Relaxed structures from a DFT study of an adlayer of MoCp on Mo/Si-terminated tetragonal MoSi2(110)

They can include metastable forms and reference structures, such as a clean host or a free molecule. Learned potentials proposed many of the starting structures, and made any amorphous part.

A slab (C20H20Mo40Si72), relaxed in rev-vdW-DF2 with the first 54 atoms held:
152
Lattice="13.6297 0 0 -6.8034 11.8102 0 0 0 27.5" pbc="T T F"
Si 3.422 0.648 6
Si 7.966 0.648 6
Si 12.509 0.648 6
Mo 1.138 1.968 6
Mo 5.681 1.968 6
Mo 10.224 1.968 6
Si -1.147 3.289 6
Si 3.396 3.289 6
Si 7.94 3.289 6
Si 1.154 4.585 6
Si 5.698 4.585 6
Si 10.241 4.585 6
Mo -1.13 5.905 6
Mo 3.413 5.905 6
Mo 7.956 5.905 6
Si -3.415 7.226 6
Si 1.129 7.226 6
Si 5.672 7.226 6
Si -1.113 8.521 6
Si 3.43 8.521 6
Si 7.973 8.521 6
Mo -3.398 9.842 6
Mo 1.145 9.842 6
Mo 5.689 9.842 6
Si -5.683 11.162 6
Si -1.139 11.162 6
Si 3.404 11.162 6
Mo 0 0 8.273
Mo 4.543 0 8.273
Mo 9.086 0 8.273
Si 2.259 1.321 8.273
Si 6.802 1.321 8.273
Si 11.345 1.321 8.273
Si 0.017 2.616 8.273
Si 4.56 2.616 8.273
Si 9.103 2.616 8.273
Mo -2.268 3.937 8.273
Mo 2.275 3.937 8.273
Mo 6.819 3.937 8.273
Si -0.009 5.257 8.273
Si 4.534 5.257 8.273
Si 9.077 5.257 8.273
Si -2.251 6.553 8.273
Si 2.292 6.553 8.273
Si 6.835 6.553 8.273
Mo -4.536 7.873 8.273
Mo 0.008 7.873 8.273
Mo 4.551 7.873 8.273
Si -2.277 9.194 8.273
Si 2.266 9.194 8.273
Si 6.809 9.194 8.273
Si -4.519 10.49 8.273
Si 0.024 10.49 8.273
Si 4.568 10.49 8.273
Si 7.944 0.634 10.543
Mo 1.136 1.96 10.531
Mo 5.686 1.973 10.525
Mo 10.214 1.969 10.534
Si 3.405 3.287 10.544
Mo -1.129 5.888 10.541
Mo 3.424 5.905 10.496
Mo 7.95 5.904 10.541
Si 1.146 7.206 10.54
Si -1.112 8.513 10.548
Mo 1.138 9.82 10.498
Mo 5.686 9.849 10.503
Mo -3.392 9.871 10.541
Si 3.391 11.134 10.536
Si 3.42 0.652 10.582
Si 12.5 0.662 10.57
Si -1.12 3.28 10.582
Si 7.958 3.289 10.615
Si 1.155 4.576 10.57
Si 5.709 4.584 10.571
Si 10.222 4.605 10.554
Si -3.397 7.241 10.585
Si 5.683 7.226 10.557
Si 3.425 8.51 10.559
Si 7.976 8.55 10.567
Si -5.7 11.175 10.563
Si -1.143 11.153 10.578
Mo 2.326 3.949 12.689
Mo 0.034 7.831 12.67
Mo 4.573 7.858 12.699
Mo 2.225 11.718 12.666
Mo 13.546 0.019 12.771
Si 11.206 1.128 12.764
Si 6.781 1.288 12.777
Si 2.224 1.369 12.819
Si 4.573 2.617 12.766
Mo 6.834 3.905 12.809
Mo 11.326 3.925 12.772
Si 4.539 5.259 12.774
Si 2.349 6.539 12.809
Si 6.856 6.607 12.825
Mo -4.512 7.978 12.765
Si 2.239 9.146 12.829
Si 6.782 9.204 12.839
Si 0.045 10.434 12.81
Si 4.549 10.411 12.766
Si -4.67 10.635 12.826
Mo -2.272 11.793 12.814
Si 0.057 5.274 12.878
Si 9.088 5.486 12.89
Si -2.221 6.576 12.941
Si -2.11 9.122 12.852
Si 9.067 2.405 12.958
Si 0.157 2.756 13.13
Mo -3.581 9.597 14.678
H 4.865 0.528 14.787
Mo 12.029 2.178 14.759
H 6.247 3.889 14.834
Mo 9.444 3.976 14.758
Mo -1.507 4.971 14.942
H -6.574 11.419 14.975
C -2.482 11.473 15.272
C 7.235 3.955 15.367
H 4.394 11.042 15.383
C 13.172 0.294 15.513
H 2.273 0.528 15.567
H 7.51 6.177 15.64
H -0.741 7.897 15.572
C 11.797 0.037 15.802
H 1.26 6.086 15.787
H -0.765 10.105 15.802
C -3.807 11.578 15.838
H 7.631 1.79 15.87
C 7.792 5.163 15.915
C -1.806 10.387 15.949
C 7.866 2.841 16.029
C -0.789 6.943 16.092
C 0.259 5.989 16.201
C -0.053 1.429 16.301
H 0.941 1.863 16.346
C 11.354 0.997 16.742
C -1.933 6.42 16.762
H -2.9 6.91 16.826
C -3.943 10.564 16.825
C 8.742 4.793 16.9
C -2.72 9.84 16.894
C 8.792 3.377 16.971
C -0.223 4.89 16.964
H 10.348 1.05 17.144
C 12.448 1.843 17.071
H 0.368 4.025 17.248
C -1.576 5.158 17.316
H -4.84 10.36 17.406
H 9.32 5.481 17.509
H 9.424 2.807 17.645
H -2.515 9.003 17.557
H -1.197 2.632 17.812
H -2.225 4.522 17.911

A slab (C20H20Mo40Si72), relaxed in rev-vdW-DF2 with the first 54 atoms held:
152
Lattice="13.6297 0 0 -6.8034 11.8102 0 0 0 27.5" pbc="T T F"
Si 3.422 0.648 6
Si 7.966 0.648 6
Si 12.509 0.648 6
Mo 1.138 1.968 6
Mo 5.681 1.968 6
Mo 10.224 1.968 6
Si -1.147 3.289 6
Si 3.396 3.289 6
Si 7.94 3.289 6
Si 1.154 4.585 6
Si 5.698 4.585 6
Si 10.241 4.585 6
Mo -1.13 5.905 6
Mo 3.413 5.905 6
Mo 7.956 5.905 6
Si -3.415 7.226 6
Si 1.129 7.226 6
Si 5.672 7.226 6
Si -1.113 8.521 6
Si 3.43 8.521 6
Si 7.973 8.521 6
Mo -3.398 9.842 6
Mo 1.145 9.842 6
Mo 5.689 9.842 6
Si -5.683 11.162 6
Si -1.139 11.162 6
Si 3.404 11.162 6
Mo 0 0 8.273
Mo 4.543 0 8.273
Mo 9.086 0 8.273
Si 2.259 1.321 8.273
Si 6.802 1.321 8.273
Si 11.345 1.321 8.273
Si 0.017 2.616 8.273
Si 4.56 2.616 8.273
Si 9.103 2.616 8.273
Mo -2.268 3.937 8.273
Mo 2.275 3.937 8.273
Mo 6.819 3.937 8.273
Si -0.009 5.257 8.273
Si 4.534 5.257 8.273
Si 9.077 5.257 8.273
Si -2.251 6.553 8.273
Si 2.292 6.553 8.273
Si 6.835 6.553 8.273
Mo -4.536 7.873 8.273
Mo 0.008 7.873 8.273
Mo 4.551 7.873 8.273
Si -2.277 9.194 8.273
Si 2.266 9.194 8.273
Si 6.809 9.194 8.273
Si -4.519 10.49 8.273
Si 0.024 10.49 8.273
Si 4.568 10.49 8.273
Si 3.407 0.673 10.522
Mo 1.135 1.959 10.534
Mo 5.693 1.998 10.511
Mo 10.225 1.96 10.54
Mo -1.13 5.887 10.537
Mo 3.424 5.917 10.503
Mo 7.947 5.891 10.53
Si -1.087 8.514 10.516
Mo 1.125 9.822 10.527
Mo 5.702 9.845 10.519
Mo -3.398 9.872 10.512
Si 3.392 11.136 10.547
Si 7.944 0.63 10.552
Si 12.519 0.646 10.592
Si -1.115 3.273 10.57
Si 3.411 3.297 10.553
Si 7.962 3.284 10.604
Si 1.156 4.582 10.561
Si 5.708 4.59 10.575
Si 10.226 4.591 10.554
Si -3.42 7.21 10.552
Si 1.131 7.218 10.575
Si 5.68 7.226 10.556
Si 3.418 8.519 10.571
Si 7.979 8.535 10.558
Si -5.669 11.166 10.603
Si -1.126 11.161 10.606
Si -2.298 8.937 12.58
Mo 4.559 0.067 12.75
Mo 2.324 3.975 12.681
Mo -0.05 7.842 12.738
Mo -4.532 7.918 12.706
Mo 4.574 7.862 12.703
Mo 2.222 11.716 12.685
Si 11.226 1.11 12.791
Si 6.785 1.314 12.777
Si 2.267 1.364 12.804
Si 4.59 2.638 12.798
Mo 6.86 3.921 12.806
Mo 11.339 3.889 12.761
Si 4.547 5.262 12.785
Si 2.331 6.566 12.798
Si 6.84 6.585 12.817
Si 6.83 9.203 12.808
Si 4.555 10.407 12.777
Mo 6.81 11.805 12.815
Si 9.064 2.402 12.924
Si 0.071 5.282 12.866
Si 9.091 5.441 12.871
Si -2.25 6.485 12.941
Si 2.203 9.154 12.872
Si -4.453 10.483 12.951
Si 0.186 2.749 13.076
Si 0.025 10.466 13.095
Mo -2.174 10.211 14.59
Mo 9.498 3.941 14.747
Mo 12.134 2.149 14.755
H 6.306 3.945 14.842
H 7.094 11.29 14.821
Mo -1.425 4.931 14.934
C 13.261 0.238 15.36
C 7.298 3.971 15.372
H 4.443 11.051 15.426
H -0.618 7.831 15.569
H 4.505 1.273 15.675
H 1.377 6.013 15.698
H 7.633 6.178 15.68
C 11.913 0.017 15.794
H 7.642 1.793 15.829
C 7.896 5.154 15.934
C 4.574 0.242 16.008
C 7.901 2.831 16.013
C 0.164 1.333 16.136
H 1.179 1.718 16.071
C 0.39 5.915 16.144
C -0.656 6.872 16.083
H -0.008 11.679 16.146
C -1.026 11.325 16.289
H -4.381 11.442 16.27
C -3.325 11.196 16.353
C 11.614 0.967 16.798
C -1.78 6.352 16.788
C 8.844 4.739 16.906
C -0.071 4.809 16.906
H -2.734 6.856 16.908
C -2.795 9.984 16.898
C -1.385 10.066 16.863
C -0.861 1.761 17.03
C 8.852 3.32 16.954
H 0.532 3.943 17.155
H -3.384 9.139 17.248
H -0.689 9.3 17.193
H 10.663 1.049 17.316
C -1.412 5.077 17.309
H 9.45 5.397 17.521
H 9.475 2.716 17.605
H -0.778 2.526 17.792
H -2.041 4.43 17.914

A slab (C25H25Mo41Si72), relaxed in rev-vdW-DF2 with the first 54 atoms held:
163
Lattice="13.6297 0 0 -6.8034 11.8102 0 0 0 27.5" pbc="T T F"
Si 3.422 0.648 6
Si 7.966 0.648 6
Si 12.509 0.648 6
Mo 1.138 1.968 6
Mo 5.681 1.968 6
Mo 10.224 1.968 6
Si -1.147 3.289 6
Si 3.396 3.289 6
Si 7.94 3.289 6
Si 1.154 4.585 6
Si 5.698 4.585 6
Si 10.241 4.585 6
Mo -1.13 5.905 6
Mo 3.413 5.905 6
Mo 7.956 5.905 6
Si -3.415 7.226 6
Si 1.129 7.226 6
Si 5.672 7.226 6
Si -1.113 8.521 6
Si 3.43 8.521 6
Si 7.973 8.521 6
Mo -3.398 9.842 6
Mo 1.145 9.842 6
Mo 5.689 9.842 6
Si -5.683 11.162 6
Si -1.139 11.162 6
Si 3.404 11.162 6
Mo 0 0 8.273
Mo 4.543 0 8.273
Mo 9.086 0 8.273
Si 2.259 1.321 8.273
Si 6.802 1.321 8.273
Si 11.345 1.321 8.273
Si 0.017 2.616 8.273
Si 4.56 2.616 8.273
Si 9.103 2.616 8.273
Mo -2.268 3.937 8.273
Mo 2.275 3.937 8.273
Mo 6.819 3.937 8.273
Si -0.009 5.257 8.273
Si 4.534 5.257 8.273
Si 9.077 5.257 8.273
Si -2.251 6.553 8.273
Si 2.292 6.553 8.273
Si 6.835 6.553 8.273
Mo -4.536 7.873 8.273
Mo 0.008 7.873 8.273
Mo 4.551 7.873 8.273
Si -2.277 9.194 8.273
Si 2.266 9.194 8.273
Si 6.809 9.194 8.273
Si -4.519 10.49 8.273
Si 0.024 10.49 8.273
Si 4.568 10.49 8.273
Mo 1.14 1.969 10.523
Mo 5.677 1.964 10.541
Mo 10.229 1.966 10.542
Si 7.943 3.286 10.511
Si 5.691 4.596 10.505
Si 10.237 4.591 10.549
Mo -1.126 5.914 10.528
Mo 3.404 5.898 10.539
Mo 7.961 5.917 10.478
Si -3.42 7.228 10.536
Si 7.973 8.531 10.541
Mo -3.392 9.855 10.519
Mo 5.703 9.856 10.527
Si 7.959 0.65 10.631
Si 12.517 0.639 10.576
Si 3.423 0.652 10.595
Si -1.144 3.28 10.557
Si 3.383 3.284 10.577
Si 1.151 4.581 10.592
Si 1.126 7.216 10.553
Si 5.68 7.223 10.557
Si -1.125 8.515 10.563
Si 3.432 8.525 10.574
Mo 1.14 9.837 10.573
Si -5.664 11.17 10.553
Si -1.131 11.176 10.604
Si 3.422 11.168 10.57
Mo 6.811 3.99 12.62
Mo 11.298 3.907 12.743
Mo -4.538 7.887 12.681
Mo 13.607 0.012 12.782
Si 2.233 1.343 12.843
Si 11.459 1.413 12.81
Si 4.527 2.61 12.814
Si 8.996 2.702 12.768
Mo 2.219 3.986 12.827
Si -0.156 5.106 12.781
Si 4.578 5.136 12.762
Si 9.045 5.298 12.761
Si -2.305 6.567 12.752
Si 6.857 6.573 12.796
Si 2.339 6.711 12.792
Mo 0.015 7.79 12.805
Mo 4.545 7.814 12.752
Si -2.342 9.197 12.795
Si 6.817 9.153 12.774
Si -4.516 10.506 12.825
Mo -2.238 11.788 12.782
Mo 9.132 0.006 12.872
Si 0.061 2.603 12.886
Si 2.248 9.225 12.893
Si -0.043 10.319 12.862
Si 4.51 10.308 12.867
Si 6.762 1.541 13.018
Mo 1.131 5.805 14.75
H -0.382 8.539 14.707
Mo 0.517 11.762 14.731
Mo 9.971 1.753 14.818
H -2.13 4.517 14.803
Mo 3.67 5.976 14.826
Mo 5.107 11.698 14.769
H 6.444 4.428 14.997
H 4.311 0.553 15.342
H 8.793 4.554 15.264
C -0.009 7.662 15.305
H 6.829 9.126 15.339
C 10.906 3.776 15.381
H -1.837 6.376 15.524
C 5.646 4.846 15.624
C 9.511 3.878 15.723
C 5.249 0.251 15.821
H 4.215 3.122 15.811
H 4.197 8.984 15.816
H -1.712 9.827 15.807
C -0.829 6.613 15.851
C 6.248 9.863 15.889
H 6.383 6.921 16.047
H 1.992 8.457 15.963
C 4.498 4.133 16.086
C 1.211 7.708 16.077
C 4.846 9.795 16.144
C -1.153 10.716 16.087
C 5.634 6.147 16.193
H -1.071 2.574 16.293
C 11.498 2.81 16.262
C 6.224 1.135 16.39
H 6.179 2.218 16.408
C 6.751 11.061 16.441
H -5.849 11.406 16.398
C 9.247 2.97 16.772
C 0.05 10.763 16.84
C -0.097 5.974 16.873
C 4.491 10.935 16.93
C 7.212 0.316 17.03
C 3.801 4.973 16.988
C 4.476 6.234 17.025
C 1.142 6.664 17.036
C 10.463 2.312 17.107
C 5.668 11.72 17.094
H 8.283 2.825 17.249
H 0.605 9.901 17.199
H 3.5 11.15 17.319
H -0.43 5.113 17.45
H 2.914 4.683 17.54
H 8.066 0.665 17.602
H 4.196 7.104 17.617
H 12.563 0.835 17.653
H 1.882 6.454 17.799
H 10.573 1.574 17.896

A slab (C25H25Mo41Si72), relaxed in rev-vdW-DF2 with the first 54 atoms held:
163
Lattice="13.6297 0 0 -6.8034 11.8102 0 0 0 27.5" pbc="T T F"
Si 3.422 0.648 6
Si 7.966 0.648 6
Si 12.509 0.648 6
Mo 1.138 1.968 6
Mo 5.681 1.968 6
Mo 10.224 1.968 6
Si -1.147 3.289 6
Si 3.396 3.289 6
Si 7.94 3.289 6
Si 1.154 4.585 6
Si 5.698 4.585 6
Si 10.241 4.585 6
Mo -1.13 5.905 6
Mo 3.413 5.905 6
Mo 7.956 5.905 6
Si -3.415 7.226 6
Si 1.129 7.226 6
Si 5.672 7.226 6
Si -1.113 8.521 6
Si 3.43 8.521 6
Si 7.973 8.521 6
Mo -3.398 9.842 6
Mo 1.145 9.842 6
Mo 5.689 9.842 6
Si -5.683 11.162 6
Si -1.139 11.162 6
Si 3.404 11.162 6
Mo 0 0 8.273
Mo 4.543 0 8.273
Mo 9.086 0 8.273
Si 2.259 1.321 8.273
Si 6.802 1.321 8.273
Si 11.345 1.321 8.273
Si 0.017 2.616 8.273
Si 4.56 2.616 8.273
Si 9.103 2.616 8.273
Mo -2.268 3.937 8.273
Mo 2.275 3.937 8.273
Mo 6.819 3.937 8.273
Si -0.009 5.257 8.273
Si 4.534 5.257 8.273
Si 9.077 5.257 8.273
Si -2.251 6.553 8.273
Si 2.292 6.553 8.273
Si 6.835 6.553 8.273
Mo -4.536 7.873 8.273
Mo 0.008 7.873 8.273
Mo 4.551 7.873 8.273
Si -2.277 9.194 8.273
Si 2.266 9.194 8.273
Si 6.809 9.194 8.273
Si -4.519 10.49 8.273
Si 0.024 10.49 8.273
Si 4.568 10.49 8.273
Mo 1.146 1.969 10.511
Mo 5.671 1.964 10.527
Mo 10.226 1.974 10.521
Si 7.934 3.295 10.514
Si 5.683 4.599 10.515
Mo -1.129 5.898 10.525
Mo 7.952 5.925 10.489
Si -3.419 7.222 10.53
Mo -3.389 9.851 10.509
Mo 5.702 9.851 10.512
Si -5.662 11.163 10.538
Si 3.426 0.647 10.586
Si 12.508 0.647 10.566
Si 7.949 0.674 10.572
Si -1.152 3.253 10.567
Si 3.383 3.289 10.577
Si 1.151 4.575 10.589
Si 10.228 4.58 10.553
Mo 3.403 5.906 10.56
Si 1.131 7.214 10.577
Si 5.669 7.237 10.585
Si -1.118 8.508 10.563
Si 3.438 8.546 10.614
Si 7.972 8.529 10.551
Mo 1.142 9.833 10.585
Si -1.127 11.175 10.601
Si 3.424 11.169 10.566
Mo 6.804 3.976 12.627
Si 8.978 2.684 12.75
Si -2.307 6.533 12.726
Mo -4.518 7.872 12.685
Mo -6.745 11.801 12.676
Mo 9.083 0.032 12.759
Si 2.271 1.35 12.819
Si 0.039 2.552 12.843
Si 4.557 2.619 12.773
Mo 11.272 3.865 12.757
Mo 2.227 3.964 12.827
Si -0.157 5.04 12.761
Si 4.604 5.216 12.8
Si 9.026 5.282 12.764
Si 6.861 6.571 12.834
Mo -0.001 7.772 12.814
Mo 4.555 7.89 12.783
Si -2.332 9.192 12.775
Si 6.856 9.182 12.796
Si -4.493 10.486 12.813
Mo -2.231 11.795 12.777
Si 2.352 6.735 12.853
Si -0.045 10.326 12.853
Si 4.705 10.482 12.857
Si 11.491 1.235 13.004
Si 2.252 9.245 13.013
Si 6.817 1.51 13.059
H -2.153 4.577 14.61
Mo 1.024 5.781 14.742
H -0.557 8.46 14.733
Mo 9.911 1.783 14.814
Mo 0.536 11.678 14.808
Mo 3.532 5.765 14.892
Mo 3.315 10.871 14.948
H 6.283 4.19 15.035
H 4.31 0.542 15.174
C 10.921 3.776 15.185
C -0.19 7.59 15.334
H 8.826 4.598 15.387
H -2.004 6.283 15.522
H 6.134 9.756 15.534
H 4.005 2.84 15.637
C 5.21 0.23 15.723
C 9.598 3.92 15.744
C 5.459 4.561 15.654
H -1.799 9.814 15.739
C -0.996 6.518 15.848
H -0.952 2.546 15.861
C 11.632 2.817 15.995
C 4.273 3.83 15.989
H 4.079 8.095 15.963
H 1.784 8.386 15.957
C -1.242 10.696 16.046
C 1.02 7.635 16.11
C 5.231 9.998 16.087
H 6.195 6.579 16.3
C 4.143 9.119 16.332
C 6.153 1.103 16.361
H 6.14 2.186 16.36
C 5.439 5.798 16.354
H 12.387 0.305 16.67
C 4.933 11.247 16.688
C 9.496 3.036 16.846
C 3.543 4.598 16.939
C -0.255 5.86 16.85
C -0.115 10.732 16.907
C 10.75 2.387 17.018
C 0.977 6.564 17.038
C 7.054 0.279 17.106
C 4.252 5.821 17.142
C 3.175 9.822 17.102
H 0.359 9.86 17.341
C 3.656 11.137 17.311
H 2.627 4.283 17.428
H -0.577 4.976 17.398
H 8.612 2.901 17.467
H 2.272 9.415 17.54
H 7.864 0.636 17.733
H 11.005 1.707 17.822
H 1.728 6.327 17.783
H 3.956 6.637 17.799
H 9.948 0.076 17.9

A slab (C25H25Mo41Si72), relaxed in rev-vdW-DF2 with the first 54 atoms held:
163
Lattice="13.6297 0 0 -6.8034 11.8102 0 0 0 27.5" pbc="T T F"
Si 3.422 0.648 6
Si 7.966 0.648 6
Si 12.509 0.648 6
Mo 1.138 1.968 6
Mo 5.681 1.968 6
Mo 10.224 1.968 6
Si -1.147 3.289 6
Si 3.396 3.289 6
Si 7.94 3.289 6
Si 1.154 4.585 6
Si 5.698 4.585 6
Si 10.241 4.585 6
Mo -1.13 5.905 6
Mo 3.413 5.905 6
Mo 7.956 5.905 6
Si -3.415 7.226 6
Si 1.129 7.226 6
Si 5.672 7.226 6
Si -1.113 8.521 6
Si 3.43 8.521 6
Si 7.973 8.521 6
Mo -3.398 9.842 6
Mo 1.145 9.842 6
Mo 5.689 9.842 6
Si -5.683 11.162 6
Si -1.139 11.162 6
Si 3.404 11.162 6
Mo 0 0 8.273
Mo 4.543 0 8.273
Mo 9.086 0 8.273
Si 2.259 1.321 8.273
Si 6.802 1.321 8.273
Si 11.345 1.321 8.273
Si 0.017 2.616 8.273
Si 4.56 2.616 8.273
Si 9.103 2.616 8.273
Mo -2.268 3.937 8.273
Mo 2.275 3.937 8.273
Mo 6.819 3.937 8.273
Si -0.009 5.257 8.273
Si 4.534 5.257 8.273
Si 9.077 5.257 8.273
Si -2.251 6.553 8.273
Si 2.292 6.553 8.273
Si 6.835 6.553 8.273
Mo -4.536 7.873 8.273
Mo 0.008 7.873 8.273
Mo 4.551 7.873 8.273
Si -2.277 9.194 8.273
Si 2.266 9.194 8.273
Si 6.809 9.194 8.273
Si -4.519 10.49 8.273
Si 0.024 10.49 8.273
Si 4.568 10.49 8.273
Si 7.957 0.667 10.547
Mo 1.112 1.989 10.539
Mo 10.237 1.983 10.512
Mo 3.41 5.893 10.514
Mo 7.952 5.894 10.498
Si 5.674 7.208 10.545
Si 3.426 8.521 10.543
Si 7.964 8.499 10.531
Mo -3.401 9.839 10.53
Mo 1.149 9.839 10.501
Mo 5.687 9.835 10.497
Si 3.413 11.146 10.52
Si -1.125 11.152 10.537
Si 12.524 0.64 10.564
Si 3.385 0.681 10.608
Mo 5.674 1.968 10.555
Si -1.126 3.295 10.625
Si 3.381 3.273 10.604
Si 7.948 3.289 10.564
Si 1.153 4.59 10.609
Si 5.702 4.573 10.556
Si 10.249 4.593 10.552
Mo -1.125 5.937 10.553
Si -3.413 7.215 10.576
Si 1.124 7.249 10.556
Si -1.135 8.552 10.598
Si -5.694 11.19 10.565
Mo 9.11 0.004 12.643
Si 11.314 1.142 12.691
Mo 6.847 3.943 12.713
Si 2.306 6.606 12.741
Mo 4.53 7.847 12.678
Mo 9.041 7.812 12.695
Si 6.747 9.093 12.745
Si -4.674 10.357 12.667
Mo -2.212 11.794 12.726
Si 9.137 2.611 12.791
Mo -2.242 3.908 12.809
Mo 2.286 3.993 12.849
Si 9.099 5.211 12.793
Si 4.589 5.293 12.771
Si -0.014 5.454 12.823
Si 6.833 6.515 12.818
Mo -0.022 7.962 12.786
Si 2.287 9.21 12.785
Si 4.56 10.432 12.813
Si 0.15 10.623 12.767
Mo 6.794 11.704 12.8
Si 4.609 2.664 12.874
Si -2.286 6.569 12.875
Si 6.863 1.328 12.966
Si 0.279 2.379 13.004
Si -2.471 9.164 13.048
Si 2.563 1.34 13.449
Mo 11.94 2.287 14.732
H 3.179 4.394 14.735
H 0.239 7.382 14.719
Mo 0.061 4.084 14.814
Mo -1.123 10.248 14.807
Mo -3.925 11.064 14.835
Mo 5.208 1.167 14.968
H 9.284 0.72 15.289
C -0.068 8.285 15.314
H 6.61 11.068 15.299
C 2.26 4.425 15.374
H 7.806 8.632 15.379
H 1.873 6.622 15.499
H 1.796 9.539 15.469
H 7.255 3.399 15.642
C 0.793 9.312 15.825
C -6.08 10.823 15.797
C 10.065 1.217 15.868
H 9.366 3.356 15.948
C 1.643 5.622 15.852
C -5.464 9.542 15.854
H 2.103 2.309 16.013
H -2.104 7.604 15.958
H 4.688 4.015 16.094
C -1.277 8.3 16.089
C 10.114 2.608 16.185
C 6.535 2.763 16.152
C 1.772 3.331 16.16
H 4.661 11.347 16.321
C 11.215 0.591 16.409
C 5.171 3.087 16.381
C -5.309 11.716 16.602
H 7.744 0.972 16.733
C 6.785 1.478 16.712
C -4.324 9.641 16.699
H 1.228 0.933 16.814
C 0.718 5.26 16.857
C 0.108 9.969 16.877
C 11.3 2.83 16.955
H -3.677 8.812 16.959
C -1.159 9.348 17.045
C 11.972 1.582 17.089
C 4.58 2.016 17.109
C 0.816 3.847 17.072
C -4.231 10.977 17.174
C 5.577 1.026 17.314
H -2.048 3.774 17.413
H 0.058 5.944 17.388
H 3.564 1.987 17.489
H 0.506 10.784 17.472
H -0.735 1.397 17.631
H 0.261 3.285 17.816
H -1.895 9.621 17.795
H 5.45 0.112 17.882
H -3.492 11.367 17.866

A slab (C30H30Mo42Si72), relaxed in rev-vdW-DF2 with the first 54 atoms held:
174
Lattice="13.6297 0 0 -6.8034 11.8102 0 0 0 27.5" pbc="T T F"
Si 3.422 0.648 6
Si 7.966 0.648 6
Si 12.509 0.648 6
Mo 1.138 1.968 6
Mo 5.681 1.968 6
Mo 10.224 1.968 6
Si -1.147 3.289 6
Si 3.396 3.289 6
Si 7.94 3.289 6
Si 1.154 4.585 6
Si 5.698 4.585 6
Si 10.241 4.585 6
Mo -1.13 5.905 6
Mo 3.413 5.905 6
Mo 7.956 5.905 6
Si -3.415 7.226 6
Si 1.129 7.226 6
Si 5.672 7.226 6
Si -1.113 8.521 6
Si 3.43 8.521 6
Si 7.973 8.521 6
Mo -3.398 9.842 6
Mo 1.145 9.842 6
Mo 5.689 9.842 6
Si -5.683 11.162 6
Si -1.139 11.162 6
Si 3.404 11.162 6
Mo 0 0 8.273
Mo 4.543 0 8.273
Mo 9.086 0 8.273
Si 2.259 1.321 8.273
Si 6.802 1.321 8.273
Si 11.345 1.321 8.273
Si 0.017 2.616 8.273
Si 4.56 2.616 8.273
Si 9.103 2.616 8.273
Mo -2.268 3.937 8.273
Mo 2.275 3.937 8.273
Mo 6.819 3.937 8.273
Si -0.009 5.257 8.273
Si 4.534 5.257 8.273
Si 9.077 5.257 8.273
Si -2.251 6.553 8.273
Si 2.292 6.553 8.273
Si 6.835 6.553 8.273
Mo -4.536 7.873 8.273
Mo 0.008 7.873 8.273
Mo 4.551 7.873 8.273
Si -2.277 9.194 8.273
Si 2.266 9.194 8.273
Si 6.809 9.194 8.273
Si -4.519 10.49 8.273
Si 0.024 10.49 8.273
Si 4.568 10.49 8.273
Mo 5.66 1.959 10.529
Mo 10.241 1.971 10.534
Si 5.679 4.577 10.536
Si 10.219 4.587 10.523
Mo -1.141 5.918 10.526
Mo 3.404 5.905 10.504
Mo 7.942 5.893 10.502
Si 5.676 7.215 10.536
Si 1.129 7.261 10.55
Si 3.432 8.535 10.543
Mo 5.696 9.835 10.498
Mo 1.161 9.86 10.504
Si 3.426 11.162 10.544
Si 12.529 0.64 10.576
Si 3.395 0.664 10.596
Si 7.961 0.661 10.571
Mo 1.142 1.98 10.552
Si -1.115 3.26 10.559
Si 3.377 3.285 10.571
Si 7.937 3.26 10.566
Si 1.147 4.579 10.554
Si -3.405 7.207 10.613
Si 7.978 8.495 10.564
Si -1.126 8.553 10.614
Mo -3.397 9.826 10.569
Si -5.662 11.167 10.587
Si -1.125 11.159 10.553
Mo 9.129 0.022 12.683
Mo 6.761 3.882 12.678
Mo 11.358 3.938 12.707
Si 8.917 5.088 12.742
Si 0.097 5.478 12.677
Mo 4.564 7.866 12.672
Mo 0.026 7.976 12.733
Mo 6.853 11.746 12.739
Mo 4.565 0 12.766
Si 11.385 1.239 12.832
Si 4.504 2.668 12.795
Mo 2.239 4.027 12.787
Si 4.527 5.287 12.771
Si 6.773 6.493 12.781
Si 2.343 6.644 12.758
Mo 9.06 7.744 12.794
Si 6.773 9.146 12.755
Si 2.322 9.232 12.794
Si -4.606 10.305 12.823
Si 4.592 10.459 12.808
Si 0.16 10.596 12.8
Si 9.106 2.576 12.921
Si 6.837 1.313 12.953
Si -0.038 2.467 13.045
Si -2.123 6.617 12.986
Si 2.336 1.441 13.17
Si -2.397 9.162 13.152
Mo -0.416 4.31 14.694
H 2.787 4.377 14.735
Mo 10.258 5.376 14.732
H 8.405 7.959 14.752
Mo 5.118 1.418 14.922
Mo 10.924 2.675 14.915
Mo -1.099 10.458 14.918
Mo -3.922 11.453 14.891
C 1.789 4.439 15.257
C 8.958 7.147 15.297
H 1.531 8.804 15.329
H 5.061 4.517 15.367
H 7.088 9.872 15.411
H 8.794 0.68 15.523
H 7.458 3.299 15.488
H 1.496 6.653 15.475
H 0.166 0.731 15.647
H -2.732 8.123 15.637
H 7.322 5.654 15.69
H -0.798 7.511 15.743
H 4.528 11.527 15.677
H 1.466 2.322 15.77
C 1.224 5.647 15.777
C 5.285 3.606 15.92
C 8.324 6.014 15.906
C -3.39 7.311 15.91
C 0.69 9.168 15.915
C 6.553 2.966 15.993
C 1.193 3.345 15.969
C -5.827 10.484 15.959
C 0.916 0.089 16.102
C 10.958 0.631 16.134
C 9.622 1.118 16.076
C -0.537 8.488 16.143
C 0.645 10.407 16.592
C 4.374 2.874 16.721
C -4.704 10.022 16.684
H 1.461 11.115 16.654
C 6.419 1.825 16.843
C 9.568 2.338 16.813
C 0.293 5.292 16.791
H -4.413 8.989 16.799
C 2.005 0.489 16.936
C 11.718 1.55 16.91
H 3.338 3.143 16.89
C 0.292 3.881 16.932
C 9.211 5.515 16.902
C -3.242 6.308 16.907
H 8.68 2.914 17.011
C -1.342 9.316 16.979
H 7.219 1.168 17.159
H 12.758 1.427 17.182
C -0.613 10.507 17.245
H 2.211 1.481 17.314
C 5.07 1.783 17.294
C 10.863 2.603 17.324
C -4.062 11.138 17.277
H -0.282 5.995 17.386
H -2.303 9.06 17.406
H 9.004 4.698 17.583
H -2.383 6.164 17.556
H -0.281 3.327 17.666
H 11.14 3.454 17.939
H -3.202 11.095 17.934
H -0.917 11.299 17.917
H 4.647 1.08 18.002
